Relaxed structures from a DFT study of these cases:
- a 2-atom W cluster on hydroxylated α-Al2O3(0001), with 15.3 bridging OH per nm²
- a single W adatom on hydroxylated α-Al2O3(0001), with 15.3 bridging OH per nm²
- a 3-atom W cluster on hydroxylated α-Al2O3(0001), with 15.3 bridging OH per nm²
- a 4-atom W cluster on hydroxylated α-Al2O3(0001), with 15.3 bridging OH per nm²
- a 5-atom W cluster on hydroxylated α-Al2O3(0001), with 15.3 bridging OH per nm²
- a 6-atom W cluster on hydroxylated α-Al2O3(0001), with 15.3 bridging OH per nm²

They can include metastable forms and reference structures, such as a clean host or a free molecule. Learned potentials proposed many of the starting structures, and made any amorphous part.

A slab (Al49H21O84W2), relaxed in PBEsol with the first 35 atoms held:
156
Lattice="12.5758 0 0 -6.2879 10.891 0 0 0 26" pbc="T T F"
Al 0.001 0 2
Al 8.085 1.556 2
Al 3.594 3.112 2
Al -0.897 4.668 2
Al 7.187 6.224 2
Al 2.696 7.78 2
Al -1.796 9.336 2
O 11.002 0.59 2.137
O 1.299 1.069 2.137
O 3.871 1.453 2.137
O 6.511 2.146 2.137
O 9.383 2.625 2.137
O -0.621 3.009 2.137
O 2.019 3.702 2.137
O 4.892 4.181 2.137
O 7.464 4.565 2.137
O -2.472 5.258 2.137
O 0.401 5.737 2.137
O 2.972 6.121 2.137
O 5.612 6.814 2.137
O -4.091 7.293 2.137
O -1.519 7.677 2.137
O 1.121 8.369 2.137
O 3.994 8.848 2.137
O 6.565 9.233 2.137
O -3.37 9.925 2.137
O -0.498 10.404 2.137
O 2.074 10.788 2.137
Al 5.39 1.038 3.002
Al 0.899 2.594 3.002
Al 8.984 4.149 3.002
Al 4.492 5.705 3.002
Al 0.001 7.261 3.002
Al -4.49 8.817 3.002
Al 3.594 10.373 3.002
Al 2.697 0.518 3.294
Al 10.781 2.074 3.291
Al 6.286 3.634 3.291
Al 1.799 5.186 3.294
Al -2.695 6.743 3.294
Al 5.391 8.299 3.295
Al 0.897 9.854 3.291
O 4.277 0.067 4.291
O 6.786 0.556 4.284
O 9.595 0.929 4.285
O -0.213 1.62 4.291
O 2.301 2.114 4.287
O 5.106 2.491 4.286
O 7.863 3.185 4.283
O 10.38 3.667 4.281
O 0.619 4.043 4.289
O 3.374 4.74 4.293
O 5.886 5.231 4.288
O 8.699 5.6 4.289
O -1.111 6.288 4.29
O 1.4 6.78 4.294
O 4.207 7.158 4.293
O 6.972 7.849 4.294
O -3.087 8.334 4.289
O -0.278 8.71 4.293
O 2.474 9.404 4.292
O 4.99 9.892 4.287
O -4.767 10.267 4.287
Al 8.078 1.562 5.147
Al 3.598 3.117 5.17
Al -0.9 4.663 5.155
Al 7.183 6.227 5.173
Al 2.695 7.783 5.167
Al -1.792 9.333 5.171
Al -6.28 10.882 5.166
Al 5.388 1.04 5.621
Al 0.909 2.583 5.62
Al 8.965 4.158 5.617
Al 4.496 5.717 5.63
Al 0.009 7.253 5.625
Al -4.485 8.812 5.631
Al 3.587 10.374 5.621
O 9.195 2.508 6.446
O 8.345 0.121 6.487
O 11.19 0.479 6.476
O 1.132 0.961 6.49
O 3.875 1.664 6.485
O 6.69 2.053 6.47
O -0.624 3.222 6.473
O 2.208 3.575 6.487
O 4.694 4.086 6.491
O 7.443 4.806 6.476
O -2.282 5.139 6.473
O 0.222 5.619 6.495
O 2.969 6.341 6.5
O 5.794 6.723 6.499
O 8.317 7.179 6.486
O -1.504 7.877 6.492
O 1.312 8.254 6.502
O 3.802 8.75 6.483
O 6.573 9.472 6.478
O -3.169 9.792 6.49
O -0.683 10.299 6.489
Al 2.729 0.49 7.424
Al 10.776 2.06 7.36
Al 6.279 3.67 7.423
Al 1.808 5.166 7.405
Al -2.675 6.724 7.428
Al 5.403 8.347 7.435
Al 0.887 9.868 7.41
Al 8.062 1.584 7.712
Al -0.913 4.636 7.735
Al 2.731 7.797 7.747
Al 0.019 0.049 7.76
Al 3.582 3.087 7.761
Al 7.195 6.272 7.762
Al -1.794 9.293 7.767
O 7.697 3.136 8.543
H 9.554 3.978 8.503
O 6.853 0.529 8.634
O 9.603 1.125 8.627
O -0.431 1.592 8.633
O 10.444 3.535 8.6
O 0.626 4.181 8.586
O 5.959 5.218 8.646
O 8.733 5.728 8.576
O 6.79 7.81 8.633
O -2.924 8.176 8.642
O 2.31 9.373 8.606
O 5.114 9.865 8.6
O -4.743 10.411 8.598
H 9.804 0.151 8.675
H 4.95 0.38 8.719
O 2.468 1.956 8.653
H 0.308 2.247 8.666
O 5.132 2.805 8.666
O 3.138 4.628 8.662
H 4.004 5.085 8.706
O -1.324 6.127 8.681
O 1.512 6.712 8.671
O 4.243 7.464 8.683
H 7.542 8.446 8.673
O -0.231 8.979 8.672
O -2.205 10.816 8.671
H -0.458 6.57 8.768
H 0.175 8.097 8.78
H 5.583 1.965 8.88
H 4.703 6.624 8.884
H 7.152 0.362 9.549
H 2.883 1.699 9.493
H 7.892 3.148 9.546
H 0.757 4.341 9.531
H 6.221 4.863 9.516
H 8.893 5.749 9.535
H 1.917 6.387 9.497
H -2.587 7.9 9.508
H 1.996 9.268 9.517
H 5.297 9.503 9.481
H -4.566 10.65 9.518
W 10.069 2.364 10.521
W 8.673 2.961 11.908

A slab (Al49H21O84W2), relaxed in rev-vdW-DF2 with the first 35 atoms held:
156
Lattice="12.5758 0 0 -6.2879 10.891 0 0 0 26" pbc="T T F"
Al 0.001 0 2
Al 8.085 1.556 2
Al 3.594 3.112 2
Al -0.897 4.668 2
Al 7.187 6.224 2
Al 2.696 7.78 2
Al -1.796 9.336 2
O 11.002 0.59 2.137
O 1.299 1.069 2.137
O 3.871 1.453 2.137
O 6.511 2.146 2.137
O 9.383 2.625 2.137
O -0.621 3.009 2.137
O 2.019 3.702 2.137
O 4.892 4.181 2.137
O 7.464 4.565 2.137
O -2.472 5.258 2.137
O 0.401 5.737 2.137
O 2.972 6.121 2.137
O 5.612 6.814 2.137
O -4.091 7.293 2.137
O -1.519 7.677 2.137
O 1.121 8.369 2.137
O 3.994 8.848 2.137
O 6.565 9.233 2.137
O -3.37 9.925 2.137
O -0.498 10.404 2.137
O 2.074 10.788 2.137
Al 5.39 1.038 3.002
Al 0.899 2.594 3.002
Al 8.984 4.149 3.002
Al 4.492 5.705 3.002
Al 0.001 7.261 3.002
Al -4.49 8.817 3.002
Al 3.594 10.373 3.002
Al 2.697 0.518 3.302
Al 10.781 2.074 3.298
Al 6.286 3.634 3.3
Al 1.799 5.186 3.302
Al -2.694 6.743 3.302
Al 5.391 8.299 3.303
Al 0.898 9.853 3.3
O 4.277 0.064 4.3
O 6.787 0.557 4.294
O 9.597 0.931 4.294
O -0.214 1.619 4.301
O 2.302 2.113 4.298
O 5.106 2.493 4.299
O 7.863 3.183 4.292
O 10.383 3.667 4.291
O 0.617 4.045 4.299
O 3.374 4.738 4.303
O 5.888 5.23 4.298
O 8.699 5.601 4.299
O -1.112 6.288 4.3
O 1.401 6.779 4.305
O 4.207 7.159 4.303
O 6.97 7.846 4.302
O -3.087 8.334 4.298
O -0.279 8.712 4.303
O 2.474 9.402 4.301
O 4.991 9.891 4.296
O -4.768 10.268 4.297
Al 8.08 1.56 5.16
Al 3.597 3.117 5.185
Al -0.899 4.664 5.172
Al 7.183 6.227 5.187
Al 2.696 7.782 5.183
Al -1.793 9.333 5.186
Al -6.282 10.883 5.179
Al 5.388 1.039 5.639
Al 0.909 2.583 5.636
Al 8.967 4.157 5.633
Al 4.495 5.716 5.647
Al 0.009 7.254 5.643
Al -4.487 8.813 5.646
Al 3.588 10.371 5.636
O 8.345 0.116 6.503
O 11.189 0.48 6.492
O 1.132 0.961 6.509
O 3.876 1.664 6.51
O 6.689 2.051 6.494
O 9.197 2.508 6.467
O -0.623 3.221 6.493
O 2.206 3.579 6.507
O 4.696 4.086 6.515
O 7.449 4.802 6.501
O -2.285 5.137 6.497
O 0.221 5.622 6.518
O 2.971 6.34 6.525
O 5.793 6.722 6.52
O 8.318 7.18 6.503
O -1.506 7.876 6.514
O 1.31 8.256 6.525
O 3.806 8.747 6.503
O 6.571 9.468 6.497
O -3.173 9.793 6.51
O -0.683 10.299 6.511
Al 10.778 2.061 7.385
Al 6.28 3.666 7.446
Al 1.804 5.168 7.433
Al -2.677 6.723 7.448
Al 0.886 9.868 7.439
Al 2.727 0.492 7.451
Al 5.403 8.344 7.463
Al 8.066 1.579 7.735
Al 0.02 0.044 7.784
Al 3.579 3.09 7.79
Al -0.919 4.632 7.769
Al 7.195 6.269 7.787
Al 2.727 7.797 7.775
Al -1.798 9.295 7.791
O 9.609 1.12 8.645
O 7.708 3.134 8.574
O 10.455 3.525 8.641
H 9.563 3.954 8.572
O 0.623 4.186 8.618
O 8.732 5.733 8.613
O 2.315 9.375 8.631
O 5.116 9.863 8.627
O -4.743 10.414 8.629
H 9.801 0.149 8.692
O 6.867 0.525 8.666
O -0.423 1.584 8.66
O 2.459 1.964 8.678
H 0.319 2.229 8.705
O 5.13 2.81 8.7
O 3.138 4.629 8.692
O 5.97 5.21 8.677
O -1.329 6.127 8.711
O 1.516 6.714 8.707
O 4.237 7.471 8.718
O 6.793 7.803 8.666
O -2.927 8.179 8.672
H 7.541 8.438 8.717
O -0.24 8.987 8.703
O -2.209 10.816 8.7
H 4.938 0.383 8.77
H 3.994 5.094 8.751
H -0.472 6.578 8.812
H 5.556 1.971 8.946
H 0.161 8.114 8.854
H 4.684 6.641 8.961
H 2.829 1.731 9.545
H 1.904 6.402 9.544
H 5.276 9.533 9.525
H 7.16 0.35 9.581
H 7.83 3.12 9.572
H 0.748 4.332 9.567
H 6.226 4.877 9.556
H 8.893 5.841 9.563
H -2.599 7.931 9.55
H 2.062 9.301 9.564
H -4.574 10.632 9.556
W 10.107 2.279 10.597
W 8.677 2.748 12.013

A slab (Al49H21O84W3, net moment 2 μB), relaxed in r2SCAN+rVV10 with the first 35 atoms held:
157
Lattice="12.5758 0 0 -6.2879 10.891 0 0 0 26" pbc="T T F"
Al 0.001 0 2
Al 8.085 1.556 2
Al 3.594 3.112 2
Al -0.897 4.668 2
Al 7.187 6.224 2
Al 2.696 7.78 2
Al -1.796 9.336 2
O 11.002 0.59 2.137
O 1.299 1.069 2.137
O 3.871 1.453 2.137
O 6.511 2.146 2.137
O 9.383 2.625 2.137
O -0.621 3.009 2.137
O 2.019 3.702 2.137
O 4.892 4.181 2.137
O 7.464 4.565 2.137
O -2.472 5.258 2.137
O 0.401 5.737 2.137
O 2.972 6.121 2.137
O 5.612 6.814 2.137
O -4.091 7.293 2.137
O -1.519 7.677 2.137
O 1.121 8.369 2.137
O 3.994 8.848 2.137
O 6.565 9.233 2.137
O -3.37 9.925 2.137
O -0.498 10.404 2.137
O 2.074 10.788 2.137
Al 5.39 1.038 3.002
Al 0.899 2.594 3.002
Al 8.984 4.149 3.002
Al 4.492 5.705 3.002
Al 0.001 7.261 3.002
Al -4.49 8.817 3.002
Al 3.594 10.373 3.002
Al 2.697 0.521 3.278
Al 10.778 2.076 3.278
Al 6.289 3.632 3.281
Al 1.798 5.189 3.282
Al -2.693 6.741 3.276
Al 5.388 8.296 3.279
Al 0.901 9.853 3.28
O 4.274 0.068 4.287
O 6.788 0.559 4.276
O 9.6 0.932 4.28
O -0.213 1.618 4.276
O 2.301 2.117 4.285
O 5.099 2.484 4.289
O 7.866 3.177 4.274
O 10.382 3.671 4.271
O 0.618 4.042 4.282
O 3.374 4.734 4.286
O 5.888 5.228 4.277
O 8.697 5.601 4.273
O -1.112 6.289 4.275
O 1.402 6.784 4.278
O 4.208 7.158 4.279
O 6.971 7.845 4.28
O -3.091 8.337 4.271
O -0.28 8.712 4.275
O 2.481 9.401 4.283
O 4.992 9.895 4.278
O -4.773 10.271 4.279
Al 8.083 1.557 5.149
Al -1.786 9.325 5.145
Al 6.285 10.89 5.134
Al 3.594 3.12 5.171
Al -0.901 4.669 5.153
Al 7.185 6.218 5.155
Al 2.698 7.779 5.163
Al 5.39 1.039 5.613
Al 0.899 2.61 5.606
Al 8.98 4.158 5.604
Al 4.489 5.711 5.619
Al 0.006 7.254 5.615
Al -4.495 8.799 5.598
Al 3.589 10.373 5.616
O 9.183 2.521 6.447
O -0.635 3.212 6.448
O -3.18 9.792 6.445
O 8.363 0.124 6.469
O 11.191 0.485 6.479
O 1.125 0.985 6.472
O 3.855 1.677 6.505
O 6.693 2.034 6.461
O 2.215 3.571 6.498
O 4.711 4.074 6.467
O 7.464 4.794 6.455
O -2.283 5.145 6.452
O 0.217 5.622 6.457
O 2.973 6.351 6.468
O 5.799 6.708 6.469
O 8.305 7.184 6.461
O -1.515 7.898 6.459
O 1.309 8.258 6.47
O 3.814 8.751 6.477
O 6.57 9.464 6.453
O -0.684 10.296 6.465
Al 2.71 0.464 7.302
Al 10.734 2.09 7.369
Al 6.307 3.643 7.392
Al 1.799 5.19 7.411
Al -2.684 6.733 7.394
Al 5.394 8.302 7.402
Al 0.906 9.849 7.397
Al 0.006 0.005 7.69
Al 8.052 1.574 7.72
Al -0.912 4.68 7.726
Al 7.175 6.253 7.729
Al 2.674 7.797 7.745
Al -1.806 9.335 7.721
Al 3.599 3.163 7.77
H 0.264 2.292 8.515
O 0.642 4.17 8.507
O -4.721 10.513 8.534
O 4.097 0.019 8.583
O 6.921 0.448 8.6
H 4.91 0.559 8.561
O 9.597 1.123 8.592
O -0.394 1.566 8.614
O 5.16 2.674 8.558
O 7.679 3.104 8.612
O -2.045 3.551 8.581
H 8.444 3.705 8.642
O 3.19 4.696 8.616
O 6.047 5.126 8.6
O 8.717 5.773 8.557
O -1.318 6.205 8.614
O 1.528 6.668 8.6
O 4.225 7.351 8.58
O 6.776 7.782 8.616
O -2.952 8.234 8.594
O -0.274 8.886 8.569
O 2.267 9.325 8.631
O 5.187 9.812 8.638
H 3.929 5.326 8.655
H -0.555 6.804 8.662
H 7.545 8.375 8.66
H 3.012 9.945 8.693
O 2.627 2.089 8.961
H 3.269 1.402 9.25
H 7.269 0.191 9.458
H 9.667 1.507 9.476
H 5.34 2.871 9.477
H -1.723 3.366 9.493
H 0.755 4.174 9.488
H 6.39 4.864 9.458
H 8.915 5.934 9.479
H 1.796 6.366 9.472
H 4.378 7.569 9.5
H -2.633 7.978 9.463
H -0.091 9.072 9.489
H 5.591 9.504 9.458
H -4.621 10.724 9.48
W -0.326 1.363 10.816
W 1.765 2.224 11.027
W -0.051 3.402 11.807

A slab (Al49H21O84W3), relaxed in r2SCAN+rVV10 with the first 35 atoms held:
157
Lattice="12.5758 0 0 -6.2879 10.891 0 0 0 26" pbc="T T F"
Al 0.001 0 2
Al 8.085 1.556 2
Al 3.594 3.112 2
Al -0.897 4.668 2
Al 7.187 6.224 2
Al 2.696 7.78 2
Al -1.796 9.336 2
O 11.002 0.59 2.137
O 1.299 1.069 2.137
O 3.871 1.453 2.137
O 6.511 2.146 2.137
O 9.383 2.625 2.137
O -0.621 3.009 2.137
O 2.019 3.702 2.137
O 4.892 4.181 2.137
O 7.464 4.565 2.137
O -2.472 5.258 2.137
O 0.401 5.737 2.137
O 2.972 6.121 2.137
O 5.612 6.814 2.137
O -4.091 7.293 2.137
O -1.519 7.677 2.137
O 1.121 8.369 2.137
O 3.994 8.848 2.137
O 6.565 9.233 2.137
O -3.37 9.925 2.137
O -0.498 10.404 2.137
O 2.074 10.788 2.137
Al 5.39 1.038 3.002
Al 0.899 2.594 3.002
Al 8.984 4.149 3.002
Al 4.492 5.705 3.002
Al 0.001 7.261 3.002
Al -4.49 8.817 3.002
Al 3.594 10.373 3.002
Al 2.695 0.517 3.28
Al 10.779 2.074 3.283
Al 6.292 3.632 3.281
Al 1.796 5.19 3.28
Al -2.695 6.742 3.281
Al 5.389 8.298 3.284
Al 0.9 9.854 3.282
O 4.274 0.066 4.283
O 6.789 0.559 4.278
O 9.6 0.932 4.278
O -0.213 1.621 4.284
O 2.299 2.119 4.28
O 5.105 2.486 4.278
O 7.869 3.175 4.279
O 10.383 3.67 4.275
O 0.618 4.044 4.283
O 3.372 4.733 4.279
O 5.889 5.226 4.278
O 8.697 5.6 4.277
O -1.115 6.29 4.275
O 1.401 6.783 4.277
O 4.206 7.155 4.279
O 6.971 7.845 4.281
O -3.093 8.339 4.275
O -0.284 8.713 4.277
O 2.481 9.4 4.28
O 4.994 9.893 4.28
O -4.776 10.272 4.281
Al 3.597 3.117 5.126
Al -0.903 4.67 5.144
Al 8.09 1.554 5.156
Al 7.189 6.221 5.157
Al 2.696 7.781 5.159
Al -1.795 9.329 5.15
Al 6.286 10.888 5.156
Al 5.399 1.032 5.609
Al 0.891 2.6 5.614
Al 8.977 4.148 5.614
Al 4.496 5.714 5.611
Al -0.002 7.268 5.61
Al -4.5 8.807 5.609
Al 3.593 10.37 5.62
O 0.207 5.629 6.449
O 8.361 0.121 6.464
O 11.193 0.479 6.47
O 1.123 0.98 6.477
O 3.854 1.668 6.463
O 6.694 2.036 6.463
O 9.199 2.518 6.464
O -0.621 3.232 6.469
O 2.2 3.586 6.502
O 4.708 4.069 6.451
O 7.46 4.79 6.463
O -2.29 5.144 6.458
O 2.972 6.335 6.462
O 5.8 6.706 6.465
O 8.3 7.185 6.465
O -1.522 7.901 6.461
O 1.31 8.256 6.463
O 3.812 8.739 6.473
O 6.573 9.465 6.473
O -3.188 9.803 6.46
O -0.687 10.296 6.466
Al 2.693 0.484 7.339
Al 10.774 2.072 7.401
Al 6.312 3.633 7.408
Al 1.774 5.214 7.363
Al -2.694 6.74 7.391
Al 5.397 8.298 7.407
Al 0.906 9.85 7.395
Al 12.555 0.026 7.735
Al 8.062 1.575 7.729
Al 3.626 3.108 7.662
Al -0.929 4.68 7.709
Al 7.167 6.243 7.734
Al 2.68 7.8 7.743
Al -1.812 9.35 7.727
O 4.07 0.017 8.594
O 6.919 0.447 8.589
H 4.858 0.591 8.606
O 9.6 1.096 8.567
O -0.44 1.539 8.632
O 5.135 2.666 8.551
O 7.673 3.1 8.617
O -2.043 3.559 8.607
O 0.625 4.247 8.61
O 3.211 4.653 8.61
O 6.013 5.122 8.581
O 8.712 5.769 8.56
O -1.318 6.206 8.607
O 1.546 6.662 8.572
H -0.569 6.825 8.638
O 4.222 7.314 8.566
O 6.771 7.765 8.627
O -2.949 8.232 8.601
O -0.277 8.882 8.564
O 2.266 9.322 8.626
O 5.147 9.78 8.607
O -4.747 10.503 8.573
H 0.277 2.181 8.724
H 8.425 3.714 8.658
H 3.958 5.287 8.673
H 7.534 8.365 8.665
H 3.012 9.943 8.668
O 2.546 2.089 8.798
H 3.121 1.537 9.358
H 7.226 0.205 9.465
H 9.774 1.325 9.48
H 5.204 2.879 9.491
H -1.69 3.321 9.469
H 0.59 4.713 9.479
H 6.219 4.89 9.49
H 8.888 5.948 9.483
H 1.718 6.424 9.504
H 4.365 7.459 9.503
H -2.609 7.965 9.459
H -0.075 9.044 9.485
H 5.472 9.513 9.469
H -4.6 10.76 9.484
W 2.501 3.766 10.462
W 1.276 5.071 12.021
W 3.35 4.329 12.466

A slab (Al49H21O84W3, net moment 2 μB), relaxed in r2SCAN+rVV10 with the first 35 atoms held:
157
Lattice="12.5758 0 0 -6.2879 10.891 0 0 0 26" pbc="T T F"
Al 0.001 0 2
Al 8.085 1.556 2
Al 3.594 3.112 2
Al -0.897 4.668 2
Al 7.187 6.224 2
Al 2.696 7.78 2
Al -1.796 9.336 2
O 11.002 0.59 2.137
O 1.299 1.069 2.137
O 3.871 1.453 2.137
O 6.511 2.146 2.137
O 9.383 2.625 2.137
O -0.621 3.009 2.137
O 2.019 3.702 2.137
O 4.892 4.181 2.137
O 7.464 4.565 2.137
O -2.472 5.258 2.137
O 0.401 5.737 2.137
O 2.972 6.121 2.137
O 5.612 6.814 2.137
O -4.091 7.293 2.137
O -1.519 7.677 2.137
O 1.121 8.369 2.137
O 3.994 8.848 2.137
O 6.565 9.233 2.137
O -3.37 9.925 2.137
O -0.498 10.404 2.137
O 2.074 10.788 2.137
Al 5.39 1.038 3.002
Al 0.899 2.594 3.002
Al 8.984 4.149 3.002
Al 4.492 5.705 3.002
Al 0.001 7.261 3.002
Al -4.49 8.817 3.002
Al 3.594 10.373 3.002
Al 2.695 0.516 3.279
Al 10.779 2.075 3.282
Al 6.292 3.631 3.28
Al 1.795 5.19 3.279
Al -2.694 6.742 3.281
Al 5.391 8.299 3.284
Al 0.9 9.854 3.282
O 4.275 0.066 4.283
O 6.788 0.558 4.279
O 9.601 0.931 4.283
O -0.216 1.62 4.28
O 2.295 2.117 4.275
O 5.106 2.49 4.276
O 7.87 3.175 4.28
O 10.381 3.67 4.274
O 0.615 4.043 4.28
O 3.378 4.736 4.276
O 5.89 5.226 4.278
O 8.7 5.599 4.277
O -1.116 6.291 4.276
O 1.402 6.784 4.279
O 4.206 7.156 4.284
O 6.97 7.842 4.282
O -3.093 8.338 4.278
O -0.284 8.714 4.281
O 2.48 9.402 4.282
O 4.992 9.895 4.284
O -4.775 10.266 4.279
Al 3.593 3.113 5.124
Al 8.09 1.554 5.155
Al -0.905 4.668 5.151
Al 7.193 6.218 5.156
Al 2.693 7.784 5.159
Al -1.796 9.331 5.156
Al -6.285 10.89 5.153
Al 5.394 1.035 5.61
Al 0.886 2.598 5.608
Al 8.986 4.146 5.616
Al 4.495 5.713 5.604
Al -0.007 7.269 5.611
Al -4.496 8.806 5.611
Al 3.594 10.374 5.623
O 0.206 5.631 6.444
O 8.359 0.118 6.468
O 11.192 0.48 6.488
O 1.114 0.963 6.456
O 3.859 1.675 6.453
O 6.697 2.036 6.457
O 9.202 2.517 6.472
O -0.632 3.227 6.456
O 2.221 3.61 6.463
O 4.712 4.08 6.462
O 7.465 4.786 6.463
O -2.285 5.142 6.465
O 2.975 6.333 6.477
O 5.799 6.696 6.469
O 8.303 7.182 6.468
O -1.522 7.904 6.467
O 1.306 8.258 6.469
O 3.808 8.736 6.475
O 6.563 9.45 6.465
O -3.189 9.808 6.466
O -0.692 10.302 6.475
Al 2.684 0.497 7.356
Al 10.779 2.076 7.42
Al 6.311 3.627 7.395
Al 1.765 5.21 7.362
Al -2.683 6.734 7.398
Al 5.394 8.281 7.399
Al 0.897 9.852 7.404
Al 8.06 1.573 7.725
Al 3.622 3.132 7.662
Al -0.902 4.672 7.725
Al 7.175 6.235 7.732
Al 2.672 7.801 7.743
Al -1.824 9.362 7.738
Al 6.263 10.879 7.728
H 1.524 2.473 8.482
O 5.117 2.638 8.534
O 0.673 4.197 8.508
O 4.04 0.031 8.624
O 6.917 0.451 8.593
H 4.814 0.624 8.629
O 9.586 1.102 8.587
O -0.412 1.512 8.588
O 2.406 2.045 8.575
O 7.663 3.096 8.619
O -2.029 3.556 8.619
O 6.03 5.107 8.594
H 3.984 5.33 8.568
O 8.715 5.761 8.569
O -1.311 6.197 8.615
O 1.529 6.66 8.573
O 4.213 7.299 8.578
O 6.767 7.753 8.627
O -2.946 8.226 8.61
O -0.288 8.894 8.579
O 2.263 9.317 8.636
O 5.14 9.748 8.615
O -4.762 10.447 8.563
H 8.41 3.717 8.655
O 3.25 4.68 8.673
H -0.559 6.811 8.651
H 7.522 8.363 8.663
H 3.007 9.942 8.679
H 7.227 0.22 9.471
H 9.715 1.359 9.5
H -0.129 1.82 9.46
H 5.234 2.795 9.485
H -1.726 3.397 9.518
H 0.844 4.271 9.483
H 6.32 4.829 9.469
H 8.88 5.976 9.487
H 1.672 6.402 9.493
H 4.369 7.548 9.49
H -2.597 7.962 9.465
H -0.105 9.098 9.496
H 5.504 9.481 9.462
H -4.611 10.658 9.491
W 2.866 1.999 10.687
W 3.243 4.243 10.853
W 1.364 3.343 11.775

A slab (Al49H21O84W3), relaxed in r2SCAN+rVV10 with the first 35 atoms held:
157
Lattice="12.5758 0 0 -6.2879 10.891 0 0 0 26" pbc="T T F"
Al 0.001 0 2
Al 8.085 1.556 2
Al 3.594 3.112 2
Al -0.897 4.668 2
Al 7.187 6.224 2
Al 2.696 7.78 2
Al -1.796 9.336 2
O 11.002 0.59 2.137
O 1.299 1.069 2.137
O 3.871 1.453 2.137
O 6.511 2.146 2.137
O 9.383 2.625 2.137
O -0.621 3.009 2.137
O 2.019 3.702 2.137
O 4.892 4.181 2.137
O 7.464 4.565 2.137
O -2.472 5.258 2.137
O 0.401 5.737 2.137
O 2.972 6.121 2.137
O 5.612 6.814 2.137
O -4.091 7.293 2.137
O -1.519 7.677 2.137
O 1.121 8.369 2.137
O 3.994 8.848 2.137
O 6.565 9.233 2.137
O -3.37 9.925 2.137
O -0.498 10.404 2.137
O 2.074 10.788 2.137
Al 5.39 1.038 3.002
Al 0.899 2.594 3.002
Al 8.984 4.149 3.002
Al 4.492 5.705 3.002
Al 0.001 7.261 3.002
Al -4.49 8.817 3.002
Al 3.594 10.373 3.002
Al 2.694 0.519 3.279
Al 10.778 2.074 3.282
Al 6.291 3.632 3.28
Al 1.798 5.189 3.281
Al -2.694 6.742 3.281
Al 5.39 8.299 3.282
Al 0.9 9.853 3.281
O 4.275 0.069 4.278
O 6.787 0.559 4.274
O 9.595 0.931 4.279
O -0.216 1.622 4.282
O 2.298 2.118 4.282
O 5.103 2.489 4.275
O 7.87 3.179 4.276
O 10.384 3.669 4.279
O 0.615 4.044 4.286
O 3.376 4.734 4.282
O 5.892 5.23 4.278
O 8.703 5.601 4.277
O -1.111 6.286 4.285
O 1.399 6.78 4.282
O 4.208 7.156 4.279
O 6.973 7.847 4.281
O -3.091 8.339 4.275
O -0.283 8.708 4.277
O 2.476 9.399 4.282
O 4.989 9.893 4.276
O -4.776 10.273 4.281
Al 3.597 3.115 5.145
Al -1.791 9.333 5.138
Al 8.084 1.556 5.153
Al -0.902 4.665 5.155
Al 7.193 6.225 5.156
Al 2.696 7.779 5.157
Al 6.278 10.886 5.153
Al 5.398 1.036 5.6
Al 0.891 2.604 5.607
Al 8.982 4.15 5.611
Al 4.499 5.716 5.612
Al 0.001 7.253 5.618
Al -4.496 8.814 5.613
Al 3.581 10.372 5.62
O 6.693 2.048 6.445
O 8.343 0.117 6.466
O 11.186 0.475 6.466
O 1.11 0.987 6.474
O 3.872 1.681 6.469
O 9.19 2.514 6.457
O -0.624 3.224 6.479
O 2.207 3.583 6.487
O 4.719 4.078 6.456
O 7.471 4.797 6.46
O -2.283 5.142 6.467
O 0.224 5.616 6.481
O 2.976 6.345 6.462
O 5.801 6.71 6.467
O 8.306 7.189 6.468
O -1.525 7.885 6.466
O 1.3 8.249 6.475
O 3.807 8.743 6.469
O 6.567 9.467 6.463
O -3.179 9.819 6.453
O -0.689 10.285 6.453
Al 2.683 0.521 7.326
Al 10.744 2.056 7.389
Al 6.318 3.643 7.389
Al 1.818 5.189 7.385
Al -2.693 6.727 7.417
Al 5.394 8.307 7.402
Al 0.897 9.841 7.421
Al -0.012 0.03 7.737
Al 8.041 1.567 7.727
Al 3.638 3.158 7.713
Al -0.915 4.673 7.723
Al 7.168 6.254 7.731
Al 2.674 7.802 7.733
Al -1.812 9.31 7.694
H 5.014 0.537 8.39
O 4.168 0.047 8.544
O 6.866 0.459 8.539
O -4.728 10.498 8.545
O 9.572 1.083 8.556
O -0.486 1.531 8.639
O 5.152 2.671 8.565
O 7.67 3.1 8.612
O 10.507 3.557 8.586
H 8.433 3.701 8.646
O 0.632 4.141 8.619
O 3.178 4.657 8.612
O 6.037 5.121 8.593
O 8.705 5.777 8.579
O -1.312 6.186 8.632
O 1.544 6.646 8.604
O 4.215 7.331 8.575
O 6.767 7.775 8.624
O -2.961 8.246 8.59
O -0.298 8.89 8.59
O 2.256 9.313 8.626
O 5.159 9.79 8.615
O 2.592 2.013 8.717
H 0.096 2.294 8.711
H 3.919 5.285 8.672
H -0.582 6.826 8.686
H 7.526 8.382 8.655
H 2.982 9.955 8.683
H 1.778 2.494 8.912
H 6.844 0.379 9.507
H 9.743 1.25 9.482
H 5.318 2.86 9.498
H -1.82 3.321 9.481
H 0.735 4.527 9.494
H 6.356 4.853 9.458
H 8.871 6.016 9.491
H 1.909 6.411 9.461
H 4.381 7.572 9.487
H -2.72 8.119 9.513
H -0.184 9.163 9.506
H 5.516 9.533 9.47
H -4.559 10.596 9.504
W 3.693 0.916 10.456
W 5.435 0.921 12.043
W -2.731 10.609 12.36
